Relaxed crystal structures

Li2FeSiO4 (P-42m), relaxed in r2SCAN+U:
{"group": "P-42m", "cell": {"a": 4.399, "c": 4.288}, "sites": [["Fe", "1a", 0, 0, 0], ["Si", "1d", 0.5, 0.5, 0], ["Li", "2f", 0.5, 0, 0.5], ["O", "4n", 0.2839, 0.2839, 0.2197]]}

Li2FeSiO4 (I212121), relaxed in r2SCAN+U:
{"group": "I2_12_12_1", "cell": {"a": 7.794, "b": 7.286, "c": 6.124}, "sites": [["Fe", "4a", 0.427, 0, 0.25], ["Li", "4a", 0.0583, 0, 0.25], ["Si", "4b", 0.25, 0.6764, 0], ["Li", "4b", 0.25, 0.3233, 0], ["O", "8d", 0.2459, 0.1961, 0.2797], ["O", "8d", 0.5852, 0.0367, 0.4988]]}

Li2FeSiO4 (I-4), relaxed in r2SCAN+U:
{"group": "I-4", "cell": {"a": 4.376, "c": 8.728}, "sites": [["Si", "2a", 0, 0, 0], ["Li", "2b", 0, 0, 0.5], ["Fe", "2c", 0, 0.5, 0.25], ["Li", "2d", 0, 0.5, 0.75], ["O", "8g", 0.219, 0.2138, 0.1086]]}

Li2FeBO4 (I212121), relaxed in r2SCAN+U:
{"group": "I2_12_12_1", "cell": {"a": 7.312, "b": 6.837, "c": 5.909}, "sites": [["Fe", "4a", 0.4381, 0, 0.25], ["Li", "4a", 0.0628, 0, 0.25], ["B", "4b", 0.25, 0.6734, 0], ["Li", "4b", 0.25, 0.3296, 0], ["O", "8d", 0.259, 0.2031, 0.2899], ["O", "8d", 0.5872, 0.0403, 0.5027]]}

Li2FeSiO4 (Imma), relaxed in r2SCAN+U:
{"group": "Imma", "cell": {"a": 7.476, "b": 6.182, "c": 7.394}, "sites": [["Fe", "4e", 0, 0.25, 0.19], ["Si", "4e", 0, 0.25, 0.8246], ["Li", "8f", 0.3184, 0, 0], ["O", "8i", 0.1699, 0.25, 0.9656], ["O", "8h", 0, 0.9674, 0.3035]]}

Li2MgSiO4 (Imma), relaxed in r2SCAN+U:
{"group": "Imma", "cell": {"a": 7.509, "b": 6.057, "c": 7.42}, "sites": [["Mg", "4e", 0, 0.25, 0.1711], ["Si", "4e", 0, 0.25, 0.8212], ["Li", "8f", 0.323, 0, 0], ["O", "8i", 0.1684, 0.25, 0.9652], ["O", "8h", 0, 0.9746, 0.3021]]}

LiBe2FeO4 (I212121), relaxed in r2SCAN+U:
{"group": "I2_12_12_1", "cell": {"a": 7.033, "b": 6.951, "c": 5.872}, "sites": [["Fe", "4a", 0.4272, 0, 0.25], ["Be", "4a", 0.0648, 0, 0.25], ["Be", "4b", 0.25, 0.6773, 0], ["Li", "4b", 0.25, 0.3267, 0], ["O", "8d", 0.233, 0.1858, 0.2696], ["O", "8d", 0.5646, 0.0221, 0.5205]]}

Li2FeGeO4 (Cm), relaxed in r2SCAN+U:
{"group": "Cm", "cell": {"a": 10.466, "b": 5.779, "c": 5.226, "beta": 112.28}, "sites": [["Fe", "2a", 0, 0, 0.005], ["Fe", "2a", 0.7399, 0, 0.4879], ["Ge", "4b", 0.2487, 0.2449, -0.0059], ["Li", "2a", 0.4958, 0, -0.0011], ["Li", "2a", 0.2487, 0, 0.4996], ["Li", "4b", -0.012, 0.263, 0.5145], ["O", "4b", 0.1429, 0.2472, 0.2103], ["O", "2a", 0.8612, 0, 0.2229], ["O", "2a", 0.364, 0, 0.2215], ["O", "4b", 0.8547, 0.2489, 0.7768], ["O", "2a", 0.1332, 0, 0.7659], ["O", "2a", 0.6327, 0, 0.7681]]}

Li2FeGeO4 (I212121), relaxed in r2SCAN+U:
{"group": "I2_12_12_1", "cell": {"a": 7.879, "b": 7.509, "c": 6.267}, "sites": [["Fe", "4a", 0.4242, 0, 0.25], ["Li", "4a", 0.0606, 0, 0.25], ["Ge", "4b", 0.25, 0.6768, 0], ["Li", "4b", 0.25, 0.3211, 0], ["O", "8d", 0.2454, 0.1914, 0.2679], ["O", "8d", 0.578, 0.0264, 0.4987]]}
